Relaxed surfaces of CuS2 (Pnnm)

Miller indices refer to the conventional cell with roughly a = 4.7 Å, b = 5.8 Å, c = 3.5 Å. A slab's termination, or an adsorbate's site, needn't be the most stable one. Unless it was free, the lattice is the bulk crystal's, which may come from another functional.

A (010) slab (6 Cu and 12 S atoms), relaxed in r2SCAN+rVV10:
18
Lattice="3.5635 0 0 0 4.6886 0 0 0 29.8544" pbc="T T F"
S 1.782 1.394 7.011
Cu 0 0.021 7.807
S 1.782 3.124 8.103
S 0 0.867 10.002
Cu 1.782 2.383 10.563
S 0 3.9 11.181
S 1.782 1.549 12.876
Cu 0 0.012 13.472
S 1.782 3.16 14.097
S 0 0.816 15.757
Cu 1.782 2.356 16.382
S 0 3.894 16.978
S 1.782 1.555 18.674
Cu 0 0.039 19.291
S 1.782 3.211 19.852
S 0 0.78 21.752
Cu 1.782 2.365 22.048
S 0 3.738 22.844

A (101) slab (10 Cu and 20 S atoms), relaxed in r2SCAN+rVV10:
30
Lattice="5.7976 0 0 0 5.889 0 0 0 26.466" pbc="T T F"
S 3.543 2.863 7.028
S 5.154 5.808 7.028
Cu 5.701 2.119 7.69
Cu 2.995 5.063 7.69
S 2.267 1.534 7.926
S 0.631 4.478 7.926
S 5.161 2.051 9.983
S 3.535 4.995 9.983
Cu 2.849 1.389 10.325
Cu 0.05 4.333 10.325
S 0.607 0.736 10.902
S 2.292 3.681 10.902
S 3.498 1.221 12.736
S 5.199 4.166 12.736
Cu 0 0.58 13.233
Cu 2.899 3.524 13.233
S 0.599 2.883 13.73
S 2.3 5.827 13.73
S 5.191 0.423 15.564
S 3.506 3.368 15.564
Cu 5.748 2.715 16.141
Cu 2.949 5.66 16.141
S 2.262 2.053 16.483
S 0.636 4.998 16.483
S 5.166 2.57 18.54
S 3.53 5.515 18.54
Cu 2.802 1.985 18.776
Cu 0.096 4.93 18.776
S 0.644 1.241 19.438
S 2.255 4.185 19.438

A (001) slab (16 Cu and 32 S atoms), relaxed in r2SCAN+rVV10:
48
Lattice="5.7976 0 0 0 9.3771 0 0 0 28.3938" pbc="T T F"
S 2.212 3.927 7.199
S 3.586 5.45 7.199
Cu 0 4.689 7.565
S 0.662 1.469 8.836
S 5.117 2.99 8.836
S 0.68 6.387 8.836
S 5.135 7.908 8.836
Cu 2.747 2.471 8.957
Cu 3.05 6.906 8.957
S 3.487 0.827 10.535
S 2.31 8.55 10.535
Cu 0 0 10.598
Cu 0 4.689 10.572
S 2.251 3.908 10.767
S 3.547 5.469 10.767
S 0.602 1.509 12.417
Cu 2.899 2.321 12.415
S 5.187 3.13 12.398
S 0.611 6.247 12.398
Cu 2.899 7.056 12.415
S 5.196 7.868 12.417
Cu 0 0 14.224
S 3.509 0.808 14.155
S 2.288 3.881 14.239
Cu 0 4.689 14.17
S 3.509 5.496 14.239
S 2.288 8.57 14.155
S 0.611 1.558 15.996
Cu 2.899 2.368 15.978
S 5.196 3.179 15.977
S 0.602 6.198 15.977
Cu 2.899 7.009 15.978
S 5.187 7.819 15.996
S 3.547 0.78 17.627
S 2.251 8.597 17.627
Cu 0 0 17.822
Cu 0 4.689 17.796
S 2.31 3.862 17.858
S 3.487 5.515 17.858
Cu 3.05 2.218 19.437
Cu 2.747 7.159 19.437
S 0.68 1.698 19.557
S 5.135 3.219 19.558
S 0.662 6.158 19.558
S 5.117 7.679 19.557
Cu 0 0 20.829
S 3.586 0.762 21.195
S 2.212 8.615 21.195

A (201) slab (12 Cu and 24 S atoms), relaxed in r2SCAN+rVV10:
36
Lattice="5.7976 0 0 0 8.5309 0 0 0 26.2616" pbc="T T F"
S 3.621 6.269 7.099
S 5.14 3.417 7.959
Cu 5.624 5.595 8.051
S 2.301 5.395 8.365
Cu 2.968 3.087 8.87
S 3.547 0.84 8.992
S 0.636 2.602 9.323
Cu 5.747 0.411 9.873
S 5.212 6.665 9.984
S 2.277 8.484 10.306
Cu 2.857 6.141 10.608
S 3.542 3.833 11.043
S 0.617 5.744 11.349
Cu 0.052 3.372 11.616
S 5.177 1.083 12.075
S 2.308 2.922 12.361
Cu 2.881 0.579 12.627
S 3.506 6.791 12.857
S 0.607 0.163 13.405
Cu 5.78 6.376 13.635
S 5.207 4.033 13.901
S 2.278 5.872 14.187
Cu 2.951 3.582 14.645
S 3.516 1.211 14.912
S 0.644 3.121 15.218
Cu 5.756 0.814 15.654
S 5.175 7.001 15.955
S 2.313 0.289 16.278
Cu 2.848 6.544 16.388
S 3.534 4.353 16.938
S 0.649 6.115 17.27
Cu 0.07 3.867 17.392
S 5.2 1.559 17.897
Cu 2.725 1.36 18.211
S 2.242 3.537 18.303
S 0.722 0.686 19.163
